Relaxed structures from a DFT study of AlCl3 adsorbed on hydroxylated monoclinic ZrO2(001), with 7.5 bridging OH per nm²

They can include metastable forms and reference structures, such as a clean host or a free molecule. Learned potentials proposed many of the starting structures, and made any amorphous part.

A slab (AlCl3H16O72Zr32), relaxed in r2SCAN+rVV10 with the first 36 atoms held:
124
Lattice="10.2553 0 0 0 10.4642 0 0 0 33" pbc="T T F"
H 3.344 1.965 5.001
H 8.471 1.965 5.001
H 3.344 7.197 5
H 8.47 7.197 5.002
O 3.894 1.322 5.456
O 9.021 1.323 5.457
O 3.893 6.554 5.456
O 9.021 6.554 5.457
H 0.603 0.282 5.557
H 5.73 0.278 5.562
H 0.602 5.511 5.561
H 5.73 5.51 5.561
O 4.349 3.903 5.783
O 9.478 3.904 5.783
O 4.349 9.136 5.783
O 9.477 9.136 5.783
O 1.222 0.825 6.076
O 6.349 0.824 6.078
O 1.222 6.057 6.077
O 6.349 6.056 6.077
Zr 3.026 5.014 6.702
Zr 8.153 5.014 6.702
Zr 3.026 10.246 6.702
Zr 8.154 10.246 6.702
Zr 5.121 2.435 6.93
Zr 10.249 2.435 6.93
Zr 5.122 7.667 6.93
Zr 10.249 7.667 6.93
O 1.74 3.493 7.247
O 6.868 3.492 7.246
O 1.74 8.725 7.247
O 6.868 8.724 7.247
O 3.649 1.244 8.036
O 8.777 1.244 8.037
O 3.649 6.476 8.036
O 8.777 6.476 8.037
O 4.068 3.924 8.341
O 9.197 3.924 8.344
O 4.067 9.155 8.337
O 9.196 9.156 8.337
O 0.864 1.635 8.835
O 5.994 1.632 8.838
O 0.864 6.867 8.845
O 5.991 6.866 8.838
Zr 2.491 2.804 9.243
Zr 7.626 2.794 9.24
Zr 2.496 8.035 9.242
Zr 7.622 8.031 9.236
Zr 4.754 0.225 9.672
Zr 9.886 0.227 9.674
Zr 4.759 5.457 9.675
Zr 9.895 5.455 9.682
O 1.315 4.281 10.01
O 6.442 4.279 9.987
O 1.304 9.506 10
O 6.424 9.498 10.003
O 3.187 1.342 10.624
O 8.313 1.335 10.632
O 3.19 6.57 10.638
O 8.319 6.573 10.628
O 3.666 3.888 10.93
O 8.793 3.88 10.937
O 3.653 9.113 10.92
O 8.775 9.121 10.914
O 5.529 0.935 11.548
O 0.418 0.951 11.539
O 0.407 6.171 11.574
O 5.543 6.16 11.555
Zr 2.105 4.998 11.904
Zr 7.22 4.965 11.867
Zr 2.098 10.24 11.874
Zr 7.205 10.231 11.873
Zr 4.359 2.439 12.311
Zr 9.489 2.414 12.327
Zr 4.334 7.638 12.313
Zr 9.456 7.66 12.291
O 6.051 3.514 12.673
O 0.88 3.572 12.701
O 0.826 8.841 12.703
O 5.974 8.808 12.722
O 2.792 1.314 13.22
O 7.901 1.282 13.235
O 7.871 6.505 13.229
O 2.744 6.565 13.249
O 3.231 4.02 13.529
O 3.19 9.231 13.49
O 8.309 9.194 13.486
O 8.366 3.95 13.563
O 0.004 1.71 14.27
O 5.116 1.693 14.28
O 5.076 6.96 14.267
O 10.141 7.024 14.292
H 6.07 5.275 14.534
Zr 1.765 2.759 14.608
Zr 6.822 8.017 14.591
Zr 1.671 8.057 14.609
Zr 6.84 2.656 14.669
Zr 9.01 0.168 14.836
Zr 8.998 5.439 14.809
Zr 3.823 0.187 14.874
Zr 3.683 5.539 14.996
O 5.785 4.577 15.147
O 0.482 4.376 15.411
O 5.672 9.646 15.441
O 0.555 9.693 15.487
O 2.459 1.258 15.772
O 7.775 1.295 15.809
O 7.49 6.39 15.796
O 2.175 6.517 15.759
H 1.07 4.968 15.925
H 1.192 10.303 15.915
O 3.029 9.035 16.024
O 8.151 8.985 15.979
H 6.278 10.17 15.991
O 2.965 3.863 16.058
O 8.046 3.963 16.165
H 3.541 3.373 16.672
H 3.479 8.459 16.652
H 8.5 3.4 16.803
H 8.345 8.605 16.84
Al 6.658 5.067 16.881
Cl 5.637 2.902 17.323
Cl 4.764 6.289 17.323
Cl 7.681 5.434 18.749

A slab (AlCl3H16O72Zr32), relaxed in r2SCAN+rVV10 with the first 36 atoms held:
124
Lattice="10.2553 0 0 0 10.4642 0 0 0 33" pbc="T T F"
H 3.344 1.965 5.001
H 8.471 1.965 5.001
H 3.344 7.197 5
H 8.47 7.197 5.002
O 3.894 1.322 5.456
O 9.021 1.323 5.457
O 3.893 6.554 5.456
O 9.021 6.554 5.457
H 0.603 0.282 5.557
H 5.73 0.278 5.562
H 0.602 5.511 5.561
H 5.73 5.51 5.561
O 4.349 3.903 5.783
O 9.478 3.904 5.783
O 4.349 9.136 5.783
O 9.477 9.136 5.783
O 1.222 0.825 6.076
O 6.349 0.824 6.078
O 1.222 6.057 6.077
O 6.349 6.056 6.077
Zr 3.026 5.014 6.702
Zr 8.153 5.014 6.702
Zr 3.026 10.246 6.702
Zr 8.154 10.246 6.702
Zr 5.121 2.435 6.93
Zr 10.249 2.435 6.93
Zr 5.122 7.667 6.93
Zr 10.249 7.667 6.93
O 1.74 3.493 7.247
O 6.868 3.492 7.246
O 1.74 8.725 7.247
O 6.868 8.724 7.247
O 3.649 1.244 8.036
O 8.777 1.244 8.037
O 3.649 6.476 8.036
O 8.777 6.476 8.037
O 4.069 3.923 8.334
O 9.197 3.924 8.335
O 4.068 9.159 8.341
O 9.202 9.158 8.335
O 0.862 1.639 8.848
O 0.859 6.873 8.844
O 5.986 6.879 8.849
O 5.979 1.65 8.856
Zr 2.5 2.798 9.241
Zr 7.626 2.798 9.237
Zr 2.493 8.037 9.241
Zr 7.627 8.036 9.238
Zr 4.756 0.223 9.683
Zr 9.894 0.22 9.679
Zr 4.761 5.451 9.668
Zr 9.882 5.455 9.671
O 1.311 4.279 9.989
O 6.449 4.289 9.979
O 1.321 9.525 10
O 6.452 9.538 9.968
O 8.318 1.337 10.631
O 3.186 6.568 10.619
O 8.315 6.568 10.625
O 3.176 1.338 10.66
O 3.66 3.871 10.91
O 8.786 3.875 10.919
O 3.659 9.115 10.925
O 8.797 9.108 10.91
O 0.401 0.922 11.584
O 5.512 0.904 11.586
O 5.514 6.131 11.565
O 0.405 6.154 11.551
Zr 2.102 5.004 11.851
Zr 7.213 4.983 11.872
Zr 2.102 10.232 11.899
Zr 7.223 10.219 11.868
Zr 4.341 2.417 12.33
Zr 9.449 2.413 12.311
Zr 4.36 7.659 12.299
Zr 9.483 7.65 12.302
O 6.054 8.725 12.608
O 6 3.532 12.667
O 0.865 3.564 12.69
O 0.925 8.751 12.66
O 7.876 1.287 13.223
O 2.773 6.54 13.206
O 7.903 6.516 13.209
O 2.738 1.304 13.322
O 3.207 3.996 13.47
O 8.326 3.97 13.5
O 8.36 9.207 13.482
O 3.268 9.252 13.529
O 5.034 1.796 14.336
O 10.181 1.776 14.32
O 5.072 7.013 14.297
O 10.21 6.98 14.298
Zr 1.664 2.834 14.56
Zr 6.832 2.791 14.636
Zr 1.729 7.987 14.59
Zr 6.863 7.99 14.571
Zr 3.816 5.457 14.825
Zr 3.836 0.229 14.924
Zr 8.902 0.217 14.855
Zr 8.926 5.444 14.855
O 5.7 9.702 15.2
O 0.466 9.613 15.344
O 0.51 4.458 15.415
O 5.676 4.487 15.365
H 1.153 5.135 15.736
O 7.596 1.341 15.789
O 2.4 6.461 15.755
O 7.598 6.551 15.777
H 1.07 10.237 15.789
H 6.236 10.205 15.839
O 2.22 1.252 15.921
O 3.021 3.803 15.932
H 6.281 5.068 15.864
O 2.999 9.057 16.001
O 8.094 3.897 16.076
O 8.038 9.127 16.061
H 8.583 3.277 16.621
H 8.548 8.519 16.603
H 2.771 3.88 16.868
H 2.858 8.922 16.946
Cl 4.633 0.951 17.578
Al 2.474 1.262 17.672
Cl 1.497 10.073 18.596
Cl 1.878 3.05 18.664

A slab (AlCl3H16O72Zr32), relaxed in r2SCAN+rVV10 with the first 36 atoms held:
124
Lattice="10.2553 0 0 0 10.4642 0 0 0 33" pbc="T T F"
H 3.344 1.965 5.001
H 8.471 1.965 5.001
H 3.344 7.197 5
H 8.47 7.197 5.002
O 3.894 1.322 5.456
O 9.021 1.323 5.457
O 3.893 6.554 5.456
O 9.021 6.554 5.457
H 0.603 0.282 5.557
H 5.73 0.278 5.562
H 0.602 5.511 5.561
H 5.73 5.51 5.561
O 4.349 3.903 5.783
O 9.478 3.904 5.783
O 4.349 9.136 5.783
O 9.477 9.136 5.783
O 1.222 0.825 6.076
O 6.349 0.824 6.078
O 1.222 6.057 6.077
O 6.349 6.056 6.077
Zr 3.026 5.014 6.702
Zr 8.153 5.014 6.702
Zr 3.026 10.246 6.702
Zr 8.154 10.246 6.702
Zr 5.121 2.435 6.93
Zr 10.249 2.435 6.93
Zr 5.122 7.667 6.93
Zr 10.249 7.667 6.93
O 1.74 3.493 7.247
O 6.868 3.492 7.246
O 1.74 8.725 7.247
O 6.868 8.724 7.247
O 3.649 1.244 8.036
O 8.777 1.244 8.037
O 3.649 6.476 8.036
O 8.777 6.476 8.037
O 4.072 3.928 8.339
O 9.198 3.923 8.348
O 4.067 9.155 8.335
O 9.2 9.156 8.331
O 0.867 1.636 8.831
O 0.861 6.866 8.845
O 5.979 1.659 8.863
O 5.977 6.893 8.857
Zr 2.494 2.804 9.236
Zr 2.495 8.03 9.237
Zr 7.629 8.032 9.235
Zr 7.619 2.811 9.25
Zr 4.754 0.216 9.672
Zr 9.887 0.228 9.665
Zr 4.768 5.454 9.675
Zr 9.889 5.454 9.686
O 1.315 4.281 10.001
O 6.482 4.34 9.961
O 1.306 9.51 9.989
O 6.447 9.522 9.976
O 3.189 1.348 10.623
O 8.312 1.34 10.631
O 3.194 6.569 10.634
O 8.312 6.573 10.643
O 3.673 3.885 10.918
O 3.648 9.108 10.913
O 8.788 9.115 10.903
O 8.799 3.89 10.958
O 0.414 0.947 11.534
O 5.494 0.864 11.574
O 5.521 6.121 11.601
O 0.409 6.167 11.567
Zr 2.103 4.99 11.891
Zr 7.226 4.987 11.902
Zr 2.086 10.223 11.87
Zr 7.222 10.235 11.855
Zr 4.357 2.424 12.283
Zr 9.492 2.413 12.321
Zr 4.321 7.641 12.306
Zr 9.467 7.662 12.294
O 6.147 3.376 12.509
O 0.888 3.552 12.686
O 0.849 8.815 12.693
O 6.005 8.772 12.669
O 2.787 1.291 13.21
O 7.905 1.283 13.228
O 2.749 6.531 13.234
O 7.899 6.529 13.26
O 3.235 3.987 13.507
O 3.199 9.218 13.491
O 8.324 9.224 13.475
O 8.395 3.979 13.626
O 10.252 1.689 14.266
O 5.09 1.757 14.296
O 10.184 6.998 14.284
O 5.01 7.077 14.304
Zr 6.838 2.733 14.548
Zr 6.791 8.045 14.547
Zr 1.76 2.735 14.582
Zr 1.714 8.03 14.636
Zr 3.81 0.204 14.853
Zr 8.954 0.201 14.86
O 5.686 4.486 14.884
Zr 3.773 5.497 14.922
Zr 9.033 5.495 14.897
H 6.261 5.241 15.141
O 0.466 4.303 15.4
O 5.682 9.703 15.391
O 0.504 9.653 15.469
O 7.331 6.381 15.741
O 2.433 1.246 15.766
O 7.699 1.388 15.804
O 2.324 6.543 15.775
H 1.137 10.257 15.909
O 3.008 3.829 16.004
H 1.025 4.845 15.988
O 8.091 9.011 16.009
H 6.28 10.216 15.961
O 3.018 9.091 16.057
O 7.805 4.017 16.339
H 8.636 8.445 16.574
H 3.504 8.462 16.601
H 8.241 3.319 16.849
H 3.079 3.615 16.937
Al 7.251 5.493 17.348
Cl 5.004 6.032 17.409
Cl 9.505 6.332 17.437
Cl 7.304 4.737 19.337

A slab (H16O72Zr32), relaxed in r2SCAN+rVV10 with the first 36 atoms held:
120
Lattice="10.2553 0 0 0 10.4642 0 0 0 29" pbc="T T F"
H 3.344 1.965 5.001
H 8.471 1.965 5.001
H 3.344 7.197 5
H 8.47 7.197 5.002
O 3.894 1.322 5.456
O 9.021 1.323 5.457
O 3.893 6.554 5.456
O 9.021 6.554 5.457
H 0.603 0.282 5.557
H 5.73 0.278 5.562
H 0.602 5.511 5.561
H 5.73 5.51 5.561
O 4.349 3.903 5.783
O 9.478 3.904 5.783
O 4.349 9.136 5.783
O 9.477 9.136 5.783
O 1.222 0.825 6.076
O 6.349 0.824 6.078
O 1.222 6.057 6.077
O 6.349 6.056 6.077
Zr 3.026 5.014 6.702
Zr 8.153 5.014 6.702
Zr 3.026 10.246 6.702
Zr 8.154 10.246 6.702
Zr 5.121 2.435 6.93
Zr 10.249 2.435 6.93
Zr 5.122 7.667 6.93
Zr 10.249 7.667 6.93
O 1.74 3.493 7.247
O 6.868 3.492 7.246
O 1.74 8.725 7.247
O 6.868 8.724 7.247
O 3.649 1.244 8.036
O 8.777 1.244 8.037
O 3.649 6.476 8.036
O 8.777 6.476 8.037
O 4.069 3.925 8.339
O 9.196 3.925 8.339
O 4.069 9.157 8.339
O 9.196 9.157 8.339
O 0.862 1.637 8.843
O 5.989 1.637 8.844
O 0.862 6.869 8.844
O 5.989 6.869 8.843
Zr 2.496 2.8 9.241
Zr 7.624 2.799 9.241
Zr 2.496 8.032 9.241
Zr 7.624 8.032 9.241
Zr 4.758 0.224 9.676
Zr 9.886 0.224 9.676
Zr 4.758 5.456 9.676
Zr 9.886 5.456 9.676
O 1.31 4.28 9.997
O 6.438 4.28 9.996
O 1.31 9.512 9.997
O 6.438 9.512 9.997
O 3.188 1.336 10.628
O 8.315 1.337 10.628
O 3.188 6.569 10.628
O 8.315 6.569 10.628
O 3.659 3.878 10.924
O 8.787 3.878 10.924
O 3.659 9.111 10.924
O 8.787 9.11 10.924
O 0.404 0.931 11.565
O 5.531 0.93 11.565
O 0.404 6.163 11.565
O 5.531 6.163 11.565
Zr 2.092 4.992 11.878
Zr 7.219 4.992 11.878
Zr 2.092 10.224 11.878
Zr 7.219 10.224 11.878
Zr 4.348 2.423 12.314
Zr 9.475 2.424 12.314
Zr 4.348 7.655 12.314
Zr 9.475 7.655 12.314
O 0.873 3.559 12.693
O 6.001 3.559 12.692
O 0.874 8.791 12.692
O 6.001 8.792 12.693
O 2.769 1.296 13.223
O 7.896 1.295 13.223
O 2.769 6.528 13.223
O 7.896 6.528 13.224
O 3.212 3.98 13.506
O 8.34 3.98 13.507
O 3.212 9.212 13.507
O 8.34 9.212 13.507
O 5.08 1.762 14.329
O 10.207 1.763 14.329
O 5.079 6.995 14.329
O 10.207 6.995 14.329
Zr 1.719 2.782 14.616
Zr 6.847 2.782 14.616
Zr 1.719 8.014 14.615
Zr 6.847 8.014 14.616
Zr 3.805 0.22 14.86
Zr 8.933 0.22 14.86
Zr 3.805 5.452 14.86
Zr 8.932 5.452 14.86
O 0.507 4.425 15.429
O 5.635 4.425 15.43
O 0.509 9.659 15.427
O 5.636 9.658 15.429
O 2.472 1.32 15.789
O 7.602 1.321 15.789
O 2.473 6.553 15.789
O 7.599 6.553 15.789
H 1.124 4.994 15.925
H 6.253 4.992 15.928
H 1.125 10.228 15.924
H 6.252 10.226 15.927
O 2.955 3.897 16.086
O 8.081 3.898 16.087
O 2.954 9.129 16.087
O 8.084 9.129 16.086
H 3.496 3.251 16.548
H 8.62 3.251 16.548
H 3.495 8.482 16.547
H 8.623 8.483 16.548
